Relaxed structures from a DFT study of these cases:
- an O vacancy near the interface of amorphous SiO2 on amorphous InGaZnO4
- an O vacancy with added 2 H near the interface of amorphous SiO2 on amorphous InGaZnO4

They can include metastable forms and reference structures, such as a clean host or a free molecule. Learned potentials proposed many of the starting structures, and made any amorphous part.

A periodic cell (Ga20H2In20O149Si35Zn20, charge +2), relaxed in r2SCAN:
246
Lattice="11 0 0 0 11 0 0 0 26.3236" pbc="T T T"
O 6.895 4.56 0.024
Si 9.332 10.115 0.095
O 4.747 10.303 0.109
O 7.638 9.992 0.187
O 6.729 1.915 0.428
O 9.78 0.58 0.462
O 1.571 7.496 0.522
Zn 8.853 2.175 0.594
O 4.65 3.779 0.578
Zn 0.471 5.814 0.56
Ga 6.292 0.177 0.737
O 2.176 2.53 0.743
O 2.087 10.431 0.841
In 5.42 5.826 0.924
O 9.569 6.062 0.991
O 6.64 7.511 1.169
O 10.029 9.069 1.159
In 8.641 7.612 1.875
Ga 0.936 8.776 1.868
Zn 3.034 3.903 1.973
In 1.919 1.039 2.207
O 9.091 3.287 2.158
O 1.103 4.776 2.185
O 6.072 10.829 2.512
O 4.327 5.445 2.693
Zn 4.646 9.415 2.682
Ga 10.731 3.656 2.844
O 2.75 8.492 2.825
O 10.997 7.545 3.093
O 6.024 2.888 3.189
O 0.74 10.272 3.19
O 0.494 2.068 3.347
Zn 7.882 2.543 3.413
O 3.529 10.975 3.355
O 3.173 2.58 3.476
Zn 3.701 7.032 3.741
O 8.175 8.58 3.658
Ga 5.58 4.559 3.793
Zn 0.845 5.969 3.844
Zn 7.469 10.345 3.827
O 7.036 5.68 3.92
In 5.062 1.249 4.028
Ga 2.284 9.849 4.135
O 8.571 0.914 4.201
O 5.153 8.28 4.282
O 10.407 4.59 4.482
In 10.654 0.654 4.642
Zn 6.875 7.467 4.846
In 9.981 8.249 4.777
O 2.43 6.184 4.95
Ga 2.56 2.225 5.185
In 8.445 4.973 5.343
O 6.26 10.953 5.301
O 1.721 0.599 5.466
O 4.803 4.613 5.469
O 7.325 3.212 5.614
O 2.631 9.074 5.721
O 10.155 9.99 5.802
O 8.64 6.979 5.854
O 4.252 1.887 5.955
Zn 5.105 9.403 5.957
O 0.225 7.131 6.121
In 7.948 1.243 6.319
O 10.133 1.926 6.284
O 1.892 3.589 6.314
Zn 10.89 3.72 6.269
Ga 3.178 4.996 6.257
Ga 1.957 7.553 6.49
Ga 5.691 3.533 6.74
O 6.257 8.036 6.938
O 9.476 4.811 7.297
In 2.064 10.536 7.297
O 3.189 6.458 7.404
Ga 9.98 6.697 7.456
O 6.196 1.878 7.607
O 4.272 10.178 7.569
Ga 4.59 0.991 7.693
Zn 9.934 9.954 7.719
O 6.547 4.933 7.758
O 4.043 3.958 7.928
O 7.941 10.701 7.878
Zn 5.352 6.619 8.005
Ga 7.476 8.859 8.049
O 1.635 8.652 8.192
Zn 10.481 1.744 8.266
O 9.21 8.202 8.279
O 2.831 1.303 8.361
O 8.612 2.238 8.445
O 0.337 0.024 8.477
Ga 2.464 3.113 8.486
Ga 7.985 4.011 8.594
O 0.368 6.218 8.744
O 0.638 3.285 8.838
Ga 7.108 1.22 9.28
In 2.28 7.007 9.378
O 4.412 7.619 9.447
Ga 10.786 4.744 9.629
O 5.189 0.645 9.682
Zn 5.043 4.124 9.805
O 6.858 8.91 9.794
In 4.803 9.586 9.778
O 6.757 3.147 9.917
O 8.944 4.923 9.927
Zn 0.923 9.624 9.945
O 3.243 3.117 10.306
O 3.384 5.672 10.566
O 6.176 5.819 10.639
O 2.811 10.156 10.723
In 3.226 1.146 10.763
O 7.8 0.567 10.922
O 10.316 10.185 10.905
Ga 7.921 5.912 11.135
O 1.378 8.013 11.116
In 8.37 9.41 11.132
O 0.529 4.976 11.324
Ga 4.736 6.761 11.254
O 9.749 2.482 11.465
Zn 2.489 4.351 11.578
Ga 10.44 0.8 11.727
In 7.726 2.576 11.745
O 8.973 7.297 11.671
O 4.702 8.513 11.985
O 1.13 1.644 12.078
In 0.104 6.869 12.325
O 5.741 2.616 12.374
Zn 0.133 3.437 12.423
O 7.674 4.686 12.646
In 2.645 8.944 12.687
O 3.648 1.092 12.858
O 4.402 5.628 13.055
O 7.591 9.272 13.114
H 8.447 4.908 13.214
O 9.896 0.14 13.449
Si 5.111 1.523 13.448
O 5.942 0.134 13.505
O 2.202 4.256 13.482
O 2.099 6.944 13.484
Ga 5.673 9.167 13.514
O 10.46 8.454 13.633
O 10.023 5.619 13.714
Zn 7.876 0.112 13.787
O 1.336 10.3 13.787
In 5.711 4.228 13.876
Si 2.972 5.643 13.932
In 1.943 1.425 13.997
O 8.11 2.079 14.043
Zn 8.702 7.751 14.062
Si 10.792 9.939 14.145
O 10.672 3.161 14.377
O 3.924 9.459 14.415
O 5.797 7.6 14.466
O 4.982 2.471 14.736
Si 10.309 4.725 14.994
Si 9.243 2.534 15.073
O 6.701 5.326 15.374
Si 6.971 7.035 15.394
O 3.42 5.606 15.492
O 8.943 4.056 15.68
H 7.468 4.809 15.728
O 10.329 10.006 15.705
O 1.981 1.974 15.891
Si 4.01 9.739 16.026
O 0.264 5.369 16.073
O 9.701 1.512 16.204
O 5.349 10.642 16.201
O 7.862 10.754 16.441
O 2.705 10.544 16.532
Si 9.462 10.966 16.674
O 4.566 3.802 16.993
Si 3.64 5.11 17.026
O 6.683 7.387 16.956
O 4.24 8.477 16.99
Si 2.409 1.036 17.134
Si 6.468 0.19 17.212
O 6.315 1.797 17.344
O 2.196 4.818 17.709
Si 0.67 5.35 17.651
Si 5.29 7.536 17.792
O 3.738 1.522 17.928
Si 4.982 2.554 17.914
O 4.481 6.152 17.925
O 1.206 1 18.2
O 0.591 6.877 18.183
O 9.901 10.736 18.188
O 10.632 4.423 18.467
O 6.404 10.566 18.694
Si 10.89 0.693 19.068
O 5.765 8.1 19.239
O 10.012 2.022 19.343
O 5.345 3.069 19.402
O 2.585 8.025 19.531
Si 1.132 7.314 19.645
Si 10.346 3.528 19.797
Si 5.83 9.608 19.867
O 4.285 9.919 20.252
O 3.137 4.009 20.449
O 0.137 8.352 20.387
O 0.301 10.98 20.435
O 1.287 5.965 20.512
O 0.679 3.446 20.691
Si 4.717 3.827 20.675
O 9.14 4.133 20.71
Si 3.31 8.753 20.798
O 5.312 5.325 20.852
Si 1.772 4.544 21.096
O 6.667 9.787 21.226
Si 0.59 9.643 21.281
O 4.064 7.611 21.672
O 2.154 9.47 21.663
O 4.972 2.982 22.023
Si 5.03 6.374 22.052
Si 8.83 3.962 22.296
O 6.479 6.95 22.428
O 7.552 3.015 22.526
O 1.908 4.729 22.687
O 10.817 9.747 22.669
Si 6.741 10.357 22.765
O 6.074 0.824 22.899
O 8.893 8.014 22.867
Si 6.12 2.422 23.008
O 10.174 3.421 23.009
O 8.331 10.585 23.041
O 8.529 5.391 23.06
Si 7.841 6.867 23.246
O 4.372 5.545 23.307
Si 9.427 9.462 23.393
O 6.091 9.355 23.832
Si 2.922 5.059 23.889
O 5.793 2.903 24.528
Si 10.579 3.437 24.583
O 2.375 6.348 24.723
O 0.742 2.347 24.844
O 2.973 3.696 24.784
O 7.562 6.919 24.855
O 9.702 9.473 24.978
O 2.839 9.097 25.09
O 2.995 0.924 25.163
O 10.916 4.927 25.179
O 9.134 3.176 25.319
Si 2.253 2.377 25.443
In 8.718 5.27 25.642
In 6.189 8.468 25.64
Si 2.766 7.578 25.704
Si 3.15 10.476 25.923
Si 5.957 3.231 26.102
O 4.32 7.289 26.18

A periodic cell (Ga20H2In20O149Si35Zn20, charge +2), relaxed in r2SCAN:
246
Lattice="11 0 0 0 11 0 0 0 26.3236" pbc="T T T"
Si 9.34 10.063 0.1
O 4.752 10.246 0.125
O 7.645 9.939 0.182
O 9.79 0.514 0.524
O 6.758 1.873 0.466
O 1.573 7.453 0.514
Zn 8.861 2.113 0.624
O 4.672 3.712 0.616
Zn 0.47 5.772 0.551
Ga 6.309 0.129 0.722
O 2.176 2.481 0.735
O 2.091 10.382 0.806
In 5.423 5.771 0.889
O 9.561 5.977 1.005
O 10.032 8.99 1.141
O 6.648 7.45 1.155
Zn 3.042 3.861 1.944
In 8.642 7.552 1.864
Ga 0.945 8.729 1.856
In 1.907 0.985 2.172
O 9.097 3.204 2.202
O 1.108 4.726 2.182
O 6.075 10.799 2.497
Zn 4.608 9.392 2.604
O 4.326 5.428 2.672
O 2.717 8.46 2.824
Ga 10.736 3.615 2.851
O 0.01 7.475 3.082
O 0.753 10.26 3.124
O 6.05 2.878 3.185
O 3.52 10.936 3.312
O 0.545 2.055 3.395
O 3.208 2.551 3.434
Zn 7.89 2.471 3.464
Zn 3.695 7.013 3.724
O 8.206 8.534 3.669
Ga 5.572 4.544 3.769
Zn 0.877 5.906 3.828
Zn 7.429 10.277 3.824
O 7.041 5.66 3.915
In 5.047 1.23 3.956
Ga 2.267 9.833 4.141
O 8.591 0.808 4.223
O 5.154 8.272 4.196
O 10.399 4.534 4.495
In 10.672 0.584 4.598
Zn 6.856 7.447 4.806
In 10.007 8.133 4.776
O 2.431 6.169 4.961
Ga 2.555 2.203 5.125
In 8.432 4.95 5.324
O 6.215 10.951 5.266
O 1.787 0.547 5.404
O 4.801 4.645 5.455
O 7.331 3.154 5.596
O 2.713 9.014 5.704
O 10.676 9.803 5.71
O 4.28 1.939 5.898
O 8.662 6.961 5.902
Zn 5.054 9.391 5.885
O 1.854 3.544 6.249
Zn 10.853 3.551 6.247
Ga 3.142 4.936 6.238
O 0.236 7.043 6.193
In 7.903 1.179 6.324
O 10.114 1.738 6.346
Ga 1.968 7.531 6.521
Ga 5.676 3.499 6.679
O 6.199 7.965 6.8
O 9.463 4.68 7.236
In 2.054 10.479 7.251
O 3.205 6.39 7.422
O 8.196 10.274 7.367
Ga 10.024 6.499 7.485
Zn 10.051 10.122 7.466
O 4.307 10.196 7.547
Ga 4.5 1.027 7.62
O 6.166 1.818 7.588
O 6.556 4.921 7.665
Zn 5.268 6.549 7.781
O 4.002 3.898 7.889
Ga 7.473 8.669 7.927
O 2.756 1.276 8.225
O 1.701 8.599 8.196
Zn 10.391 1.685 8.403
O 8.499 2.202 8.452
Ga 2.413 3.042 8.481
Ga 8.008 4.038 8.544
O 0.368 10.976 8.469
O 8.797 7.465 8.587
O 0.589 3.216 8.807
O 0.461 6.115 8.773
O 4.517 7.679 9.322
Ga 6.804 1.518 9.381
In 2.373 6.984 9.43
O 6.898 9.142 9.641
O 5.03 0.808 9.692
Ga 10.891 4.658 9.729
In 4.787 9.716 9.688
Zn 4.863 4.127 9.809
O 6.642 3.358 9.905
O 9.038 4.893 9.893
Zn 0.995 9.702 10.038
Ga 8.343 6.611 10.248
O 3.144 3.146 10.283
O 3.773 5.674 10.698
O 2.893 10.184 10.722
O 7.678 0.782 10.812
O 6.676 6.171 10.825
In 8.452 9.822 10.919
O 10.415 10.49 10.876
In 3.162 1.204 11.004
Ga 5.096 6.987 10.989
O 1.502 8.013 11.099
O 0.645 5.018 11.386
O 9.793 2.573 11.495
O 9.256 7.567 11.485
Zn 2.528 4.437 11.623
In 7.746 2.752 11.699
Ga 10.669 0.99 11.947
O 4.816 8.571 11.948
O 1.349 1.715 12.044
H 7.195 5.157 12.306
In 0.244 6.966 12.423
O 5.847 2.481 12.5
Zn 10.525 3.943 12.651
In 2.773 8.931 12.744
O 7.709 4.521 12.845
O 7.652 9.522 12.803
O 3.64 1.142 13.08
Zn 8.502 7.825 13.381
Ga 5.83 9.212 13.448
O 9.938 0.085 13.456
O 2.706 4.284 13.523
O 2.214 6.897 13.482
Si 5.148 1.49 13.577
O 5.977 0.091 13.69
O 10.245 5.575 13.696
O 1.332 10.068 13.69
Zn 7.948 0.194 13.835
O 10.334 8.36 13.764
In 2.029 2.219 14.044
O 4.675 6.126 14.026
O 10.911 2.723 14.138
O 6.714 7.636 14.114
O 8.252 2.098 14.213
Si 3.09 5.729 14.225
Si 10.816 9.86 14.164
O 4.144 9.224 14.481
In 6.699 3.6 14.565
O 5.137 2.329 14.943
Si 9.608 2.547 15.069
Si 5.897 6.578 15.066
Si 9.809 5.493 15.268
O 9.108 4.03 15.544
O 6.697 5.304 15.545
H 8.893 6.598 15.572
O 10.364 10.019 15.727
O 2.94 5.636 15.816
O 2.075 2.393 16.031
Si 3.969 9.836 16.015
O 2.784 10.923 16.107
O 0.105 5.545 16.215
O 9.871 1.548 16.291
O 5.607 7.413 16.406
O 5.405 10.504 16.367
O 7.916 10.868 16.482
Si 9.538 0.007 16.702
Si 2.447 1.221 17.055
O 4.439 3.903 17.201
O 3.647 8.745 17.169
Si 6.509 0.236 17.271
Si 3.335 5.074 17.281
O 6.291 1.851 17.361
Si 4.717 7.657 17.739
Si 0.477 5.401 17.775
O 3.756 1.515 17.98
Si 4.962 2.587 17.987
O 1.917 4.671 17.958
O 1.246 0.939 18.093
O 4 6.273 18.143
O 9.947 10.717 18.221
O 0.555 6.916 18.35
O 10.358 4.543 18.564
O 6.483 10.682 18.79
Si 10.971 0.69 19.039
O 5.639 8.215 18.966
O 10.087 2.015 19.32
O 5.368 3.036 19.488
O 2.571 8.115 19.652
Si 10.258 3.53 19.823
Si 1.143 7.359 19.779
Si 5.815 9.618 19.811
O 4.305 9.965 20.306
O 0.437 0.018 20.417
O 3.118 3.965 20.473
O 0.152 8.391 20.53
O 0.614 3.538 20.686
Si 4.698 3.813 20.725
O 1.37 6.035 20.666
O 9.025 4.001 20.776
O 5.269 5.324 20.881
Si 3.332 8.82 20.901
Si 1.768 4.547 21.121
O 6.658 9.619 21.194
Si 0.637 9.718 21.342
O 4.125 7.659 21.723
O 2.188 9.53 21.795
O 4.943 2.989 22.09
Si 5.041 6.378 22.085
Si 8.793 3.873 22.366
O 6.52 6.891 22.45
O 7.516 2.949 22.668
O 1.921 4.625 22.724
O 10.79 9.875 22.685
Si 6.692 10.263 22.709
O 6.018 0.738 22.774
O 8.951 7.974 22.87
Si 6.067 2.322 23.028
O 10.158 3.337 23.039
O 8.267 10.518 23.034
O 8.55 5.332 23.117
O 4.372 5.549 23.34
Si 7.889 6.832 23.256
Si 9.421 9.456 23.382
O 6.029 9.309 23.82
Si 2.931 5.017 23.903
O 5.712 2.693 24.575
Si 10.599 3.376 24.599
O 2.358 6.305 24.725
O 0.774 2.294 24.832
O 3.004 3.671 24.825
O 7.615 6.915 24.867
O 9.703 9.467 24.968
O 2.855 9.049 25.072
O 3.029 0.884 25.154
O 10.931 4.875 25.179
Si 2.28 2.333 25.435
O 9.171 3.115 25.368
In 8.729 5.215 25.625
In 6.2 8.419 25.62
Si 2.767 7.535 25.694
Si 3.163 10.428 25.901
Si 5.95 3.15 26.103
O 6.865 4.511 26.236
O 4.322 7.243 26.174

A periodic cell (Ga20H2In20O149Si35Zn20, charge +4), relaxed in r2SCAN:
246
Lattice="11 0 0 0 11 0 0 0 26.3236" pbc="T T T"
Si 9.325 10.071 0.09
O 7.627 9.975 0.191
O 4.66 10.255 0.264
O 9.816 0.515 0.493
O 6.751 1.892 0.467
Zn 8.871 2.101 0.531
Zn 0.485 5.781 0.522
O 1.581 7.451 0.525
O 4.659 3.734 0.603
Ga 6.275 0.15 0.718
O 2.092 2.512 0.71
O 1.971 10.377 0.791
In 5.451 5.787 0.915
O 9.591 5.962 1.046
O 10.023 9.006 1.13
O 6.73 7.428 1.153
Ga 0.895 8.789 1.819
Zn 3.02 3.911 1.874
In 8.703 7.55 1.935
In 1.79 1.02 2.126
O 9.171 3.154 2.138
O 1.099 4.777 2.198
Zn 4.503 9.504 2.492
O 6.031 10.907 2.503
O 4.306 5.483 2.665
O 2.596 8.531 2.825
Ga 10.731 3.68 2.873
O 10.897 7.557 3.103
O 0.646 10.36 3.14
O 6.065 2.974 3.245
O 3.418 0.01 3.259
Zn 7.872 2.469 3.302
O 3.201 2.629 3.342
O 0.608 2.174 3.55
Zn 3.632 7.082 3.643
O 8.167 8.626 3.692
Ga 5.535 4.63 3.799
Zn 0.812 6.002 3.795
Zn 7.334 10.351 3.846
In 4.949 1.331 3.875
O 7.009 5.747 3.904
O 5.074 8.371 4.097
Ga 2.185 9.916 4.126
O 8.522 0.886 4.234
O 10.315 4.629 4.487
In 10.598 0.645 4.656
Zn 6.774 7.539 4.728
In 9.951 8.237 4.831
Ga 2.34 2.311 4.946
O 2.381 6.248 4.914
O 6.074 0.07 5.25
In 8.382 5.052 5.332
O 1.737 0.61 5.408
O 4.762 4.79 5.485
O 2.611 9.09 5.696
O 4.125 2.095 5.771
O 7.245 3.319 5.768
Zn 4.952 9.451 5.788
O 10.61 9.891 5.83
O 8.587 7.047 5.947
O 1.758 3.622 6.188
Ga 3.054 4.987 6.192
O 0.185 7.058 6.192
In 7.813 1.3 6.303
O 10.052 1.909 6.305
Zn 10.776 3.708 6.257
Ga 1.912 7.571 6.443
Ga 5.563 3.595 6.709
O 6.126 8.041 6.722
In 1.836 10.533 7.231
Ga 4.337 1.056 7.286
O 9.357 4.855 7.352
O 3.1 6.441 7.391
O 8.034 10.507 7.407
Ga 9.953 6.705 7.538
O 4.205 10.246 7.465
O 5.952 1.861 7.59
Zn 9.898 9.916 7.629
Zn 5.177 6.654 7.709
O 6.351 4.977 7.847
Ga 7.424 8.79 7.801
O 3.871 3.961 7.872
O 1.599 8.649 8.216
O 2.729 1.281 8.255
Zn 10.276 1.7 8.293
O 8.386 2.262 8.386
O 9.14 8.188 8.377
O 0.204 0.012 8.532
Ga 2.344 3.062 8.471
Ga 7.915 4.08 8.48
O 0.519 3.234 8.81
O 0.312 6.184 8.878
Ga 6.661 1.461 9.294
O 4.382 7.726 9.267
In 2.266 6.984 9.378
O 6.762 9.048 9.537
In 4.691 9.741 9.525
Zn 4.897 4.278 9.674
Ga 10.807 4.669 9.728
O 5.025 0.721 9.912
O 6.567 3.281 9.909
Zn 0.915 9.588 9.962
O 8.948 4.594 10.063
O 3.075 3.139 10.291
O 7.748 0.712 10.593
O 3.636 5.722 10.612
In 8.386 9.717 10.649
O 6.36 5.941 10.697
O 2.75 10.149 10.712
In 3.122 1.163 10.813
Ga 4.974 7.025 10.893
O 10.401 10.167 11.057
Ga 8.053 5.811 11.194
O 1.446 7.9 11.161
In 7.959 2.676 11.388
O 0.607 4.876 11.445
Zn 2.585 4.473 11.605
O 9.88 2.204 11.733
O 9.158 7.142 11.658
O 4.769 8.523 11.957
Ga 10.786 0.629 12.09
O 1.345 1.686 12.385
O 6.201 2.4 12.543
Zn 0.164 3.348 12.53
In 0.204 6.812 12.466
O 7.647 9.482 12.614
O 7.925 4.535 12.712
In 2.73 8.876 12.675
O 3.827 1.002 12.827
H 8.771 4.825 13.178
Si 5.28 1.374 13.415
Zn 8.553 7.922 13.375
Ga 5.84 9.194 13.358
O 2.773 4.221 13.531
O 2.265 6.801 13.51
O 10.004 0.003 13.69
Zn 8.053 0.127 13.698
O 6.098 0.033 13.762
O 10.053 5.519 13.809
O 10.376 8.27 13.822
O 1.366 9.983 13.77
O 4.783 5.98 14.098
In 2.569 2.111 14.156
O 6.756 7.681 14.158
In 6.671 3.499 14.321
Si 3.147 5.665 14.259
Si 10.884 9.725 14.327
O 8.224 2.02 14.406
O 10.811 3.155 14.535
O 4.207 9.166 14.459
O 4.953 2.342 14.697
Si 10.344 4.698 15.138
Si 5.927 6.636 15.062
Si 9.486 2.439 15.329
O 6.888 5.283 15.347
O 3.009 5.585 15.847
O 9.049 3.951 15.874
O 10.44 9.822 15.891
Si 4.05 9.768 15.993
O 2.05 2.302 16.055
H 7.451 5.215 16.135
O 2.889 10.888 16.091
O 0.234 5.431 16.205
O 9.975 1.362 16.368
O 5.483 10.41 16.381
O 5.746 7.195 16.528
O 7.981 10.754 16.608
Si 9.595 10.828 16.834
Si 2.481 1.138 17.091
O 3.733 8.624 17.094
O 4.529 3.861 17.152
Si 6.552 0.171 17.311
O 6.302 1.796 17.286
Si 3.405 5.02 17.317
Si 0.559 5.339 17.806
Si 4.77 7.594 17.801
O 3.786 1.494 17.987
Si 5.01 2.542 17.99
O 1.993 4.594 17.976
O 1.294 0.799 18.107
O 4.056 6.208 18.199
O 0.61 6.876 18.298
O 10.004 10.6 18.356
O 10.421 4.482 18.547
O 6.457 10.701 18.846
O 5.682 8.211 18.986
Si 0.038 0.619 19.108
O 10.168 1.966 19.298
O 5.41 3.021 19.472
O 2.593 8.091 19.621
Si 1.158 7.345 19.75
Si 10.317 3.477 19.828
Si 5.816 9.613 19.865
O 4.293 9.927 20.317
O 0.533 0.013 20.497
O 3.17 3.999 20.46
O 0.169 8.388 20.487
O 1.357 6.005 20.615
O 0.676 3.499 20.677
Si 4.742 3.792 20.731
O 9.053 3.944 20.727
O 5.368 5.278 20.9
Si 3.342 8.758 20.906
Si 1.804 4.543 21.117
O 6.649 9.605 21.24
Si 0.667 9.668 21.377
O 4.139 7.581 21.682
O 2.205 9.421 21.832
O 4.943 2.938 22.075
Si 5.081 6.336 22.094
Si 8.797 3.858 22.323
O 6.523 6.919 22.473
O 7.52 2.934 22.621
O 1.944 4.657 22.713
O 10.811 9.828 22.706
O 6.026 0.728 22.815
O 8.961 7.964 22.841
Si 6.703 10.259 22.755
Si 6.082 2.316 23.032
O 10.172 3.341 22.992
O 8.555 5.323 23.029
O 8.286 10.512 23.031
Si 7.918 6.81 23.233
O 4.405 5.508 23.34
Si 9.424 9.433 23.382
Si 2.956 5.003 23.908
O 6.04 9.325 23.881
O 5.732 2.728 24.567
Si 10.59 3.389 24.556
O 0.75 2.289 24.787
O 3.001 3.639 24.802
O 2.408 6.282 24.757
O 7.665 6.882 24.848
O 9.667 9.433 24.972
O 2.854 9.041 25.091
O 3 0.873 25.182
O 10.927 4.878 25.162
O 9.147 3.135 25.304
Si 2.244 2.325 25.414
In 6.276 8.379 25.637
In 8.742 5.22 25.669
Si 2.79 7.528 25.719
Si 3.105 10.419 25.932
Si 5.946 3.173 26.101
O 4.349 7.267 26.211
O 6.875 4.517 26.27

A periodic cell (Ga20H2In20O149Si35Zn20, charge +4), relaxed in r2SCAN:
246
Lattice="11 0 0 0 11 0 0 0 26.3236" pbc="T T T"
Si 9.358 10.071 0.101
O 4.783 10.239 0.098
O 7.665 9.956 0.215
O 9.844 0.511 0.526
O 6.794 1.877 0.481
O 1.613 7.449 0.509
Zn 8.902 2.101 0.598
O 4.702 3.702 0.603
Zn 0.5 5.778 0.551
Ga 6.316 0.138 0.732
O 2.185 2.483 0.743
O 2.109 10.372 0.812
In 5.464 5.771 0.869
O 9.594 5.982 1.019
O 10.067 8.986 1.114
O 6.679 7.453 1.153
Ga 0.955 8.748 1.829
Zn 3.07 3.879 1.927
In 8.667 7.564 1.865
In 1.878 0.989 2.163
O 9.168 3.195 2.177
O 1.14 4.746 2.189
O 6.042 10.832 2.506
Zn 4.595 9.432 2.624
O 4.353 5.446 2.651
O 2.726 8.486 2.821
Ga 10.781 3.635 2.862
O 0.019 7.522 3.085
O 0.726 10.288 3.142
O 6.08 2.905 3.222
O 3.485 10.98 3.332
Zn 7.911 2.484 3.382
O 3.237 2.61 3.438
O 0.613 2.103 3.486
O 8.217 8.594 3.646
Zn 3.715 7.025 3.684
Ga 5.593 4.579 3.766
Zn 0.88 5.953 3.81
Zn 7.418 10.325 3.814
O 7.056 5.7 3.882
In 5.017 1.28 3.962
Ga 2.249 9.845 4.127
O 8.583 0.859 4.22
O 5.15 8.299 4.221
O 10.417 4.578 4.49
In 10.652 0.623 4.653
Zn 6.875 7.493 4.776
In 10.012 8.207 4.769
O 2.45 6.191 4.934
Ga 2.472 2.246 5.072
O 6.2 0.002 5.266
In 8.461 5.004 5.286
O 1.734 0.595 5.45
O 4.826 4.691 5.459
O 7.342 3.253 5.673
O 2.638 9.062 5.711
O 10.534 9.877 5.803
O 4.192 1.97 5.886
O 8.639 7.004 5.861
Zn 5.061 9.432 5.878
O 0.24 7.046 6.149
Ga 3.163 4.981 6.217
In 7.888 1.242 6.301
O 10.089 1.869 6.334
O 1.847 3.586 6.308
Zn 10.829 3.665 6.263
Ga 1.962 7.539 6.466
Ga 5.688 3.572 6.7
O 6.229 8.056 6.848
O 9.446 4.824 7.289
In 1.944 10.514 7.253
O 3.195 6.442 7.4
Ga 4.464 1.056 7.532
Ga 10.007 6.671 7.485
O 4.232 10.229 7.506
O 6.112 1.887 7.568
Zn 9.954 9.887 7.633
O 8.075 10.573 7.613
O 6.483 4.965 7.782
Zn 5.29 6.633 7.795
O 3.98 3.956 7.89
Ga 7.502 8.816 7.935
O 1.634 8.632 8.209
O 2.728 1.316 8.295
Zn 10.331 1.685 8.326
O 9.216 8.142 8.327
Ga 2.349 3.127 8.362
O 8.47 2.291 8.486
Ga 7.995 4.11 8.519
O 0.267 10.989 8.535
O 0.541 3.232 8.837
O 0.434 6.175 8.82
Ga 6.841 1.496 9.303
O 4.439 7.696 9.322
In 2.33 7.009 9.391
O 5.036 0.771 9.634
In 4.775 9.708 9.588
Zn 4.867 4.219 9.748
Ga 10.831 4.704 9.681
O 6.841 9.036 9.679
O 8.999 4.872 9.911
O 6.568 3.289 9.981
Zn 0.891 9.62 9.951
O 3.062 3.206 10.248
In 3.117 1.2 10.601
O 2.775 10.178 10.648
O 3.588 5.745 10.713
O 6.397 5.999 10.744
O 7.545 0.708 10.836
In 8.344 9.749 10.911
Ga 4.963 6.998 10.995
O 10.375 10.245 11.085
Ga 8.125 5.89 11.179
O 1.439 7.997 11.171
O 0.505 4.942 11.463
O 9.64 2.314 11.585
Zn 2.485 4.429 11.616
In 7.621 2.683 11.726
O 9.169 7.318 11.685
O 4.778 8.611 11.914
Ga 10.624 0.822 11.966
O 1.133 1.896 12.321
In 0.158 6.863 12.382
Zn 10.81 3.483 12.512
O 8.177 4.579 12.536
O 3.674 1.043 12.63
In 2.714 9.039 12.627
O 5.922 2.623 12.908
O 7.758 9.467 12.929
H 7.606 4.797 13.311
Si 5.051 1.355 13.398
Ga 5.835 9.174 13.379
O 2.598 4.272 13.548
Zn 8.511 7.705 13.536
O 5.998 0.064 13.573
O 1.943 6.886 13.619
O 9.941 0.229 13.661
O 1.402 10.293 13.721
Zn 7.947 0.18 13.94
O 4.463 6.25 13.919
In 2.338 2.09 14.047
O 10.473 8.533 13.982
O 6.638 7.575 14.063
Si 2.934 5.746 14.227
O 9.776 6.134 14.15
Si 10.944 10.125 14.332
O 4.114 9.252 14.388
O 10.425 3.481 14.452
O 7.961 2.109 14.621
O 6.629 5.01 14.687
H 10.672 7.954 14.74
O 4.484 1.931 14.833
Si 5.826 6.394 14.83
In 6.116 3.16 15.211
Si 10.023 4.981 15.221
Si 9.251 2.699 15.406
O 2.982 5.582 15.827
O 10.557 10.162 15.903
O 1.786 2.074 15.963
O 8.838 4.161 16.04
Si 4.005 9.704 15.969
O 0.183 5.393 16.223
O 5.452 10.406 16.264
O 2.767 10.678 16.28
O 9.842 1.627 16.424
O 5.785 6.829 16.383
O 7.963 10.848 16.437
Si 9.563 0.065 16.816
O 4.53 3.803 17.029
O 3.891 8.456 16.977
Si 2.317 1.037 17.074
Si 6.52 0.15 17.188
O 6.185 1.809 17.158
Si 3.399 5.014 17.268
Si 4.939 7.422 17.655
Si 0.557 5.267 17.798
O 3.641 1.498 17.927
O 2.014 4.533 17.94
Si 4.877 2.494 17.984
O 1.171 0.801 18.172
O 4.127 6.12 18.186
O 0.618 6.804 18.294
O 9.832 10.706 18.34
O 10.446 4.419 18.58
O 6.475 10.694 18.716
O 5.857 8.139 18.796
Si 10.915 0.619 19.174
O 10.058 1.959 19.428
O 5.346 2.961 19.428
O 2.613 8 19.556
Si 1.182 7.27 19.736
Si 5.899 9.525 19.719
Si 10.3 3.477 19.895
O 4.362 9.813 20.124
O 3.166 3.914 20.485
O 0.209 8.32 20.479
O 0.4 10.942 20.526
O 1.384 5.937 20.609
O 0.681 3.437 20.711
Si 4.74 3.734 20.737
O 9.082 4.031 20.806
Si 3.395 8.703 20.793
O 5.368 5.217 20.862
Si 1.808 4.48 21.142
O 6.711 9.574 21.104
Si 0.705 9.6 21.367
O 4.203 7.555 21.605
O 2.286 9.441 21.7
O 5 2.871 22.058
Si 5.11 6.293 22.052
Si 8.832 3.861 22.398
O 6.572 6.831 22.419
O 7.563 2.915 22.647
Si 6.815 10.21 22.637
O 1.948 4.612 22.731
O 6.127 0.675 22.751
O 10.94 9.671 22.758
O 8.998 7.909 22.873
O 8.41 10.466 22.852
Si 6.136 2.256 23.03
O 10.21 3.326 23.04
O 8.57 5.295 23.168
O 4.409 5.489 23.297
Si 7.913 6.8 23.278
Si 9.49 9.387 23.365
O 6.207 9.245 23.763
Si 2.968 5.001 23.907
O 5.76 2.641 24.566
Si 10.636 3.371 24.607
O 2.414 6.304 24.706
O 0.803 2.282 24.835
O 3.038 3.657 24.827
O 7.624 6.899 24.879
O 9.663 9.479 24.957
O 2.878 9.048 25.064
O 3.054 0.88 25.167
O 10.971 4.866 25.19
Si 2.305 2.326 25.443
O 9.197 3.112 25.352
In 8.763 5.209 25.645
In 6.24 8.432 25.621
Si 2.805 7.533 25.687
Si 3.184 10.421 25.904
Si 5.981 3.137 26.093
O 6.89 4.5 26.213
O 4.364 7.247 26.154
